Relaxed structures from a DFT study of the Σ5 (001) twist grain boundary in diamond-cubic Si

They can include metastable forms and reference structures, such as a clean host or a free molecule. Learned potentials proposed many of the starting structures, and made any amorphous part.

One form of the boundary (Si126), relaxed in r2SCAN:
126
Lattice="8.6081 0 0 0 8.6081 -0.0001 3.4456 -1.7202 34.9318" pbc="T T T"
Si 0.869 0.424 0.686
Si 4.304 2.152 0.664
Si 7.739 3.88 0.686
Si 2.583 5.601 0.683
Si 6.025 7.311 0.683
Si 5.122 0.414 2.01
Si 3.486 3.89 2.01
Si 8.608 2.152 2.05
Si 6.908 5.614 2.068
Si 1.7 7.298 2.068
Si 6.865 1.189 3.357
Si 1.743 3.115 3.357
Si 5.195 4.72 3.404
Si 3.413 8.192 3.404
Si 8.608 6.456 3.492
Si 2.506 1.365 4.683
Si 6.102 2.939 4.683
Si 4.304 6.456 4.725
Si 0.903 4.773 4.877
Si 7.705 8.139 4.877
Si 4.304 2.152 5.94
Si 9.142 1.076 5.989
Si 8.075 3.228 5.989
Si 2.636 5.776 6.226
Si 5.973 7.137 6.226
Si 4.871 0.299 7.279
Si 3.737 4.006 7.28
Si 5.768 5.264 7.902
Si 2.841 7.648 7.901
Si 1.192 0.688 8.205
Si 7.416 3.617 8.205
Si 6.159 1.586 8.826
Si 2.448 2.719 8.826
Si 7.93 0.484 9.88
Si 9.286 3.821 9.881
Si 5.381 5.922 10.119
Si 3.23 6.991 10.118
Si 4.303 2.153 10.162
Si 1.683 5.553 11.227
Si 6.93 7.359 11.227
Si 3.52 0.357 11.421
Si 8.607 2.152 11.384
Si 5.087 3.948 11.422
Si 8.612 6.456 12.617
Si 5.274 -0.405 12.743
Si 1.741 1.266 12.702
Si 6.864 3.038 12.704
Si 3.336 4.712 12.747
Si 9.457 -0.446 14.037
Si 7.764 4.75 14.032
Si 4.307 6.459 14.038
Si 6.038 1.33 14.107
Si 2.566 2.973 14.105
Si 7.763 0.436 15.427
Si 9.45 3.864 15.428
Si 6.029 5.59 15.4
Si 2.591 7.331 15.407
Si 4.3 2.15 15.461
Si 3.435 0.426 16.811
Si 8.607 2.146 16.803
Si 5.176 3.883 16.783
Si 1.731 5.593 16.759
Si 6.881 7.321 16.771
Si 6.877 3.004 18.148
Si 3.447 4.741 18.129
Si 8.618 6.461 18.121
Si 5.173 -0.434 18.161
Si 10.323 1.294 18.173
Si 9.462 -0.443 19.525
Si 6.025 1.297 19.532
Si 2.603 3.024 19.504
Si 7.754 4.737 19.471
Si 4.291 6.451 19.505
Si 9.487 3.915 20.827
Si 6.016 5.557 20.825
Si 7.746 0.428 20.894
Si 4.289 2.137 20.9
Si 2.597 7.333 20.895
Si 8.717 2.175 22.184
Si 5.189 3.849 22.228
Si 10.312 5.622 22.229
Si 6.78 7.293 22.189
Si 3.442 0.431 22.315
Si 6.967 2.939 23.509
Si 3.447 4.735 23.548
Si 8.533 6.53 23.511
Si 5.124 -0.472 23.704
Si 10.371 1.334 23.705
Si 8.823 -0.103 24.814
Si 6.673 0.966 24.813
Si 7.75 4.734 24.769
Si 2.768 3.067 25.051
Si 4.123 6.404 25.052
Si 9.605 4.168 26.106
Si 5.895 5.302 26.106
Si 4.637 3.271 26.727
Si 10.862 6.2 26.727
Si 9.213 -0.761 27.031
Si 6.286 1.623 27.03
Si 8.317 2.882 27.652
Si 7.182 6.588 27.652
Si 6.081 -0.25 28.706
Si 9.418 1.112 28.706
Si 3.979 3.66 28.943
Si 2.912 5.811 28.943
Si 7.75 4.735 28.992
Si 4.349 -1.252 30.055
Si 11.15 2.114 30.055
Si 7.749 0.431 30.207
Si 5.951 3.948 30.248
Si 9.548 5.522 30.249
Si 3.445 0.431 31.44
Si 8.641 -1.305 31.528
Si 6.858 2.167 31.528
Si 10.31 3.772 31.575
Si 5.189 5.698 31.575
Si 10.353 -0.411 32.864
Si 5.145 1.273 32.864
Si 8.567 2.997 32.922
Si 3.445 4.735 32.882
Si 6.932 6.473 32.922
Si 6.029 -0.424 34.249
Si 9.47 1.286 34.249
Si 4.315 3.007 34.245
Si 11.184 6.464 34.245
Si 7.75 4.735 34.268

One form of the boundary (Si126), relaxed in r2SCAN:
126
Lattice="8.6081 0 -0.0008 0 8.6081 0 1.5403 4.3047 33.9029" pbc="T T T"
Si 8.623 6.458 0.611
Si 6.846 1.267 0.71
Si 1.735 3.014 0.715
Si 5.158 4.757 0.663
Si 3.462 8.177 0.7
Si 5.969 3.032 2.003
Si 0.848 4.771 2.025
Si 7.774 8.126 2.038
Si 2.589 1.281 2.059
Si 4.333 6.457 2.08
Si 7.715 3.836 3.32
Si 0.858 0.437 3.416
Si 4.278 2.192 3.409
Si 2.542 5.669 3.407
Si 6.126 7.227 3.46
Si 5.379 9.105 4.639
Si 8.55 2.156 4.717
Si 3.233 3.892 4.738
Si 6.83 5.359 4.845
Si 1.872 7.473 4.816
Si 4.998 4.546 6.041
Si 3.724 8.312 5.96
Si 1.316 3.422 6.053
Si 6.939 1.322 6.175
Si 8.364 5.095 6.669
Si 0.91 7.054 6.909
Si 4.58 6.511 7.179
Si 5.447 2.656 7.402
Si 3.614 1.22 7.793
Si 7.919 8.524 7.795
Si 1.78 2.654 8.188
Si 2.647 6.509 8.411
Si 6.317 7.059 8.682
Si 7.466 5.097 8.921
Si 8.899 1.319 9.416
Si 5.908 3.424 9.54
Si 2.228 4.543 9.549
Si 3.503 8.313 9.626
Si 9.003 5.358 10.743
Si 5.351 7.476 10.774
Si 7.287 2.157 10.87
Si 3.989 3.889 10.856
Si 1.854 9.107 10.952
Si 1.101 7.228 12.122
Si 2.949 2.19 12.195
Si 4.681 5.668 12.181
Si 6.359 9.054 12.17
Si 8.128 3.832 12.271
Si 2.887 6.455 13.507
Si 8.056 8.135 13.529
Si 1.262 3.031 13.605
Si 6.377 4.759 13.553
Si 4.64 9.894 13.553
Si 5.496 3.025 14.902
Si 2.087 4.758 14.943
Si 7.217 6.457 14.931
Si 3.752 8.171 14.892
Si 8.964 9.872 14.884
Si 7.235 2.149 16.243
Si 3.799 3.876 16.302
Si 8.95 5.604 16.272
Si 5.477 7.311 16.255
Si 2.053 9.037 16.283
Si 8.092 3.876 17.62
Si 4.668 5.602 17.648
Si 1.195 7.308 17.631
Si 6.346 9.036 17.601
Si 2.91 10.763 17.66
Si 1.182 3.041 19.019
Si 6.394 4.741 19.011
Si 2.928 6.456 18.972
Si 8.058 8.155 18.96
Si 4.649 9.888 19.001
Si 8.884 9.882 20.298
Si 5.506 3.019 20.35
Si 2.09 4.777 20.374
Si 7.258 6.457 20.396
Si 3.768 8.154 20.35
Si 2.017 9.081 21.632
Si 3.786 3.858 21.733
Si 5.464 7.244 21.722
Si 7.196 10.723 21.708
Si 9.045 5.685 21.781
Si 8.291 3.806 22.951
Si 6.156 9.024 23.047
Si 2.858 10.756 23.033
Si 4.794 5.437 23.129
Si 1.142 7.555 23.16
Si 6.642 4.6 24.277
Si 7.917 8.369 24.354
Si 4.237 9.489 24.363
Si 1.247 11.593 24.487
Si 2.679 7.815 24.982
Si 3.828 5.853 25.221
Si 7.498 6.404 25.492
Si 8.365 10.258 25.715
Si 2.226 4.388 26.108
Si 6.531 11.693 26.11
Si 4.698 10.257 26.501
Si 5.565 6.402 26.724
Si 9.235 5.858 26.994
Si 1.781 7.818 27.234
Si 3.206 11.591 27.728
Si 6.422 4.6 27.943
Si 5.148 8.367 27.862
Si 8.829 9.491 27.85
Si 8.273 5.44 29.087
Si 3.315 7.554 29.058
Si 6.912 9.021 29.165
Si 1.595 10.757 29.186
Si 4.766 3.808 29.264
Si 4.019 5.685 30.443
Si 7.603 7.244 30.496
Si 5.867 10.72 30.494
Si 9.287 12.476 30.487
Si 2.43 9.077 30.583
Si 5.812 6.456 31.823
Si 7.556 11.632 31.844
Si 2.371 4.787 31.865
Si 9.297 8.142 31.878
Si 4.176 9.881 31.9
Si 6.684 4.735 33.203
Si 4.987 8.156 33.24
Si 8.41 9.899 33.188
Si 3.299 11.646 33.193
Si 1.522 6.454 33.292

One form of the boundary (Si116), relaxed in r2SCAN:
116
Lattice="8.6081 0 -0.0001 0 8.6081 0.0001 1.7231 -3.4492 31.2341" pbc="T T T"
Si 7.326 6.879 0.621
Si 2.11 -0.021 0.705
Si 5.627 1.721 0.684
Si 0.42 3.466 0.714
Si 3.881 5.17 0.677
Si 3.891 0.831 2.004
Si 2.145 4.335 2.033
Si 5.618 6.073 2.01
Si 0.395 7.686 2.043
Si 7.316 2.59 2.116
Si 3.019 2.576 3.299
Si 8.111 0.739 3.424
Si 6.514 4.431 3.42
Si 1.347 6.05 3.449
Si 4.683 7.72 3.426
Si 1.385 1.465 4.589
Si 4.644 3.694 4.592
Si 6.272 0.081 4.822
Si 8.355 5.079 4.825
Si 3.019 6.889 4.918
Si 5.488 2.033 5.847
Si 0.538 3.127 5.844
Si 2.313 0.097 6.264
Si 3.715 5.067 6.262
Si 8.239 6.169 6.932
Si 6.394 7.599 6.93
Si 7.319 2.578 7.129
Si 3.728 1.661 7.325
Si 2.297 3.506 7.323
Si 4.831 6.18 7.991
Si 1.197 7.587 7.989
Si 6.765 0.75 8.41
Si 7.868 4.409 8.41
Si 3.013 6.884 9.339
Si 4.814 1.539 9.434
Si 1.212 3.622 9.434
Si 8.43 -0.095 9.659
Si 6.205 5.253 9.661
Si 3.851 -0.06 10.824
Si 9.162 1.779 10.829
Si 5.473 3.38 10.83
Si 2.176 5.219 10.824
Si 7.318 6.883 10.951
Si 7.318 2.58 12.133
Si 5.579 -0.847 12.241
Si 2.197 0.876 12.227
Si 3.829 4.283 12.227
Si 9.056 6.006 12.242
Si 1.292 -0.85 13.574
Si 6.462 0.885 13.562
Si 3.013 2.58 13.606
Si 8.173 4.274 13.562
Si 4.735 6.009 13.573
Si 8.18 0.007 14.937
Si 4.746 1.731 14.935
Si 1.281 3.429 14.935
Si 6.454 5.153 14.936
Si 3.013 6.884 14.939
Si 7.317 -1.725 16.295
Si 3.877 0.007 16.298
Si 9.05 1.731 16.299
Si 5.585 3.429 16.299
Si 2.15 5.153 16.298
Si 7.318 2.58 17.628
Si 5.596 -0.85 17.661
Si 2.158 0.885 17.672
Si 3.869 4.274 17.672
Si 9.039 6.009 17.661
Si 1.275 -0.847 18.992
Si 6.502 0.876 19.007
Si 8.134 4.283 19.008
Si 4.752 6.006 18.993
Si 3.013 2.58 19.101
Si 3.013 -1.724 20.284
Si 8.155 -0.06 20.41
Si 4.858 1.779 20.404
Si 1.169 3.381 20.406
Si 6.48 5.219 20.41
Si 4.126 -0.094 21.574
Si 1.901 5.254 21.575
Si 9.118 1.537 21.8
Si 5.517 3.621 21.8
Si 7.317 -1.725 21.895
Si 2.462 0.75 22.824
Si 3.566 4.41 22.824
Si 9.134 -2.427 23.245
Si 5.5 -1.021 23.244
Si 8.034 1.654 23.911
Si 6.603 3.498 23.909
Si 3.012 2.581 24.105
Si 3.937 -2.44 24.304
Si 2.092 -1.01 24.302
Si 6.615 0.092 24.972
Si 8.018 5.062 24.97
Si 9.793 2.032 25.39
Si 4.843 3.126 25.387
Si 7.312 -1.73 26.316
Si 1.976 0.08 26.409
Si 4.058 5.078 26.412
Si 5.686 1.466 26.642
Si 8.946 3.694 26.645
Si 5.648 -2.561 27.808
Si 8.983 -0.891 27.785
Si 3.817 0.728 27.814
Si 2.22 4.42 27.81
Si 7.312 2.583 27.935
Si 3.015 2.569 29.118
Si 9.936 -2.527 29.191
Si 4.713 -0.914 29.224
Si 8.186 0.824 29.202
Si 6.44 4.328 29.23
Si 9.91 1.693 30.521
Si 4.704 3.438 30.55
Si 8.22 5.18 30.53
Si 3.005 -1.719 30.613
Si 6.45 -0.011 30.557

The boundary's supercell (Si252), relaxed in r2SCAN:
252
Lattice="8.6081 8.6081 0 -8.6081 8.6081 0 1.5371 4.3046 33.903" pbc="T T T"
Si 0.015 6.459 0.613
Si 0.014 15.067 0.612
Si 1.736 3.014 0.716
Si -3.45 4.757 0.664
Si -5.146 8.177 0.7
Si 3.461 8.177 0.7
Si -1.762 9.876 0.71
Si 6.846 9.875 0.71
Si 1.736 11.622 0.715
Si -3.45 13.366 0.663
Si -2.639 3.033 2.004
Si 0.848 4.771 2.025
Si -0.834 8.127 2.039
Si 7.774 8.127 2.039
Si -2.638 11.642 2.004
Si 0.849 13.38 2.024
Si -4.275 6.457 2.08
Si 4.333 6.457 2.08
Si -6.018 9.888 2.059
Si 2.589 9.888 2.059
Si -0.893 3.837 3.322
Si -0.892 12.445 3.32
Si 2.541 5.67 3.408
Si -7.75 9.045 3.417
Si 0.858 9.045 3.418
Si -4.329 10.802 3.409
Si 4.278 10.801 3.409
Si 2.542 14.278 3.408
Si -2.482 7.228 3.461
Si 6.125 7.228 3.461
Si -3.228 9.107 4.638
Si 5.38 9.106 4.639
Si -0.057 2.156 4.718
Si 3.233 3.893 4.737
Si -0.058 10.765 4.718
Si 3.233 12.5 4.737
Si -1.777 5.361 4.846
Si 1.873 7.474 4.819
Si -1.776 13.968 4.845
Si 1.873 16.083 4.817
Si -4.884 8.317 5.959
Si 3.724 8.316 5.96
Si -3.609 13.156 6.04
Si 4.998 13.156 6.041
Si 1.317 3.423 6.053
Si 1.318 12.03 6.053
Si -1.67 9.931 6.176
Si 6.939 9.93 6.176
Si -0.244 5.095 6.671
Si -0.242 13.703 6.67
Si 0.909 7.054 6.911
Si 0.911 15.662 6.91
Si -4.029 6.514 7.178
Si 4.58 6.513 7.178
Si -3.161 11.268 7.401
Si 5.448 11.267 7.401
Si -0.69 8.525 7.795
Si -4.994 9.832 7.793
Si 3.614 9.832 7.794
Si -0.688 17.132 7.795
Si 1.78 2.658 8.189
Si 1.779 11.265 8.19
Si 2.647 6.51 8.413
Si 2.648 15.118 8.413
Si -2.292 7.059 8.682
Si 6.318 7.058 8.681
Si -1.143 5.097 8.922
Si -1.141 13.705 8.921
Si 0.291 9.927 9.417
Si 8.901 9.928 9.416
Si -2.7 12.032 9.54
Si 5.908 12.031 9.54
Si 2.228 4.545 9.551
Si -5.102 8.315 9.625
Si 3.504 8.316 9.626
Si 2.228 13.152 9.551
Si 0.394 5.359 10.743
Si 0.395 13.967 10.743
Si -3.256 7.476 10.775
Si 5.351 7.477 10.773
Si -1.321 10.765 10.871
Si 7.288 10.765 10.87
Si -4.618 12.497 10.858
Si 3.99 12.497 10.857
Si -6.752 9.107 10.952
Si 1.854 9.107 10.953
Si 1.101 7.228 12.122
Si 1.102 15.837 12.121
Si -2.249 9.055 12.171
Si 6.36 9.054 12.17
Si -5.658 10.799 12.195
Si 2.95 10.798 12.195
Si -3.927 14.278 12.181
Si 4.681 14.277 12.181
Si -0.48 3.832 12.271
Si -0.48 12.44 12.271
Si 2.887 6.455 13.507
Si -0.552 8.136 13.53
Si 2.887 15.063 13.507
Si -0.552 16.744 13.529
Si 1.262 3.031 13.605
Si -2.231 4.759 13.554
Si -3.969 9.894 13.553
Si 4.64 9.893 13.552
Si 1.262 11.639 13.605
Si -2.231 13.368 13.553
Si 2.087 4.758 14.943
Si -1.391 6.457 14.932
Si -4.856 8.171 14.892
Si 3.752 8.171 14.892
Si 0.356 9.872 14.884
Si -3.112 11.634 14.902
Si 5.497 11.633 14.902
Si 2.087 13.366 14.943
Si -1.391 15.065 14.931
Si 0.356 18.48 14.884
Si -1.373 10.757 16.243
Si 7.235 10.757 16.243
Si 0.342 5.604 16.272
Si -3.131 7.311 16.255
Si 5.477 7.31 16.254
Si 2.054 9.037 16.283
Si -4.809 12.484 16.303
Si 3.799 12.484 16.302
Si 0.342 14.212 16.272
Si 2.054 17.645 16.283
Si -0.517 3.875 17.62
Si 1.195 7.309 17.631
Si -2.262 9.037 17.601
Si 6.346 9.036 17.6
Si -0.516 12.484 17.62
Si -3.94 14.211 17.649
Si 4.668 14.21 17.648
Si 1.195 15.917 17.631
Si -5.698 10.764 17.66
Si 2.91 10.763 17.66
Si 1.181 3.041 19.019
Si 2.928 6.456 18.972
Si -0.55 8.155 18.96
Si -3.96 9.888 19.001
Si 4.649 9.887 19.001
Si 1.181 11.649 19.019
Si -2.215 13.35 19.011
Si 6.393 13.35 19.011
Si 2.928 15.064 18.971
Si -0.55 16.763 18.96
Si 3.768 8.153 20.35
Si 0.275 9.882 20.298
Si 5.506 11.627 20.35
Si 3.768 16.762 20.349
Si 0.275 18.49 20.298
Si 2.089 4.777 20.374
Si -1.35 6.458 20.396
Si -3.103 11.628 20.351
Si 2.089 13.385 20.373
Si -1.349 15.066 20.396
Si 2.018 9.081 21.632
Si 2.017 17.689 21.632
Si -3.144 7.244 21.722
Si 5.464 7.243 21.722
Si -1.413 10.722 21.708
Si 7.195 10.722 21.708
Si -4.823 12.467 21.733
Si 3.786 12.466 21.732
Si 0.436 5.684 21.782
Si 0.437 14.293 21.781
Si -0.317 12.414 22.95
Si -2.453 9.024 23.046
Si 6.155 9.024 23.045
Si -5.751 10.756 23.033
Si 2.858 10.756 23.032
Si 8.289 12.414 22.951
Si -3.814 14.044 23.13
Si 4.794 14.045 23.128
Si 1.143 7.554 23.16
Si 1.143 16.162 23.16
Si -1.966 13.205 24.277
Si 6.639 13.205 24.278
Si -0.691 8.369 24.352
Si -4.371 9.49 24.363
Si 4.237 9.489 24.363
Si -0.691 16.976 24.352
Si -7.363 11.593 24.487
Si 1.246 11.594 24.486
Si 2.678 7.816 24.982
Si 2.68 16.424 24.981
Si -4.781 14.463 25.222
Si 3.829 14.462 25.221
Si -1.111 6.403 25.49
Si -1.11 15.011 25.49
Si -0.242 10.256 25.713
Si -0.243 18.863 25.714
Si 2.225 4.389 26.108
Si -2.077 11.689 26.109
Si 6.531 11.688 26.11
Si 2.227 12.996 26.108
Si -3.911 10.254 26.502
Si 4.698 10.253 26.502
Si -3.043 15.007 26.725
Si 5.566 15.007 26.725
Si 0.626 5.858 26.993
Si 0.628 14.466 26.992
Si 1.779 7.818 27.233
Si 1.781 16.426 27.232
Si -5.402 11.591 27.727
Si 3.207 11.59 27.727
Si 0.219 9.491 27.85
Si -3.46 8.365 27.862
Si 5.146 8.364 27.863
Si -2.187 13.205 27.943
Si 6.421 13.204 27.944
Si 0.22 18.098 27.85
Si -0.336 5.438 29.086
Si 3.313 7.552 29.058
Si -0.336 14.047 29.084
Si 3.315 16.16 29.057
Si -1.696 9.021 29.166
Si 1.595 10.756 29.185
Si -1.696 17.628 29.166
Si 1.595 19.365 29.185
Si -3.843 12.415 29.264
Si 4.765 12.414 29.265
Si -4.588 14.293 30.442
Si 4.02 14.293 30.442
Si -1.005 7.243 30.495
Si -2.741 10.72 30.494
Si 5.866 10.719 30.494
Si 0.679 12.476 30.485
Si 9.287 12.475 30.486
Si -1.004 15.851 30.495
Si 2.429 9.075 30.583
Si 2.43 17.684 30.581
Si -1.052 11.633 31.844
Si 7.555 11.632 31.844
Si -2.795 15.064 31.823
Si 5.812 15.064 31.823
Si 0.688 8.141 31.879
Si 4.176 9.879 31.899
Si -6.237 13.394 31.864
Si 2.371 13.394 31.864
Si 0.689 16.75 31.878
Si 4.176 18.488 31.899
Si 4.987 8.155 33.24
Si -0.199 9.899 33.188
Si -5.309 11.646 33.193
Si 3.299 11.645 33.193
Si -1.924 13.344 33.203
Si 6.683 13.344 33.203
Si 4.987 16.764 33.239
Si -0.198 18.507 33.187
Si 1.523 6.454 33.291
Si 1.523 15.062 33.29
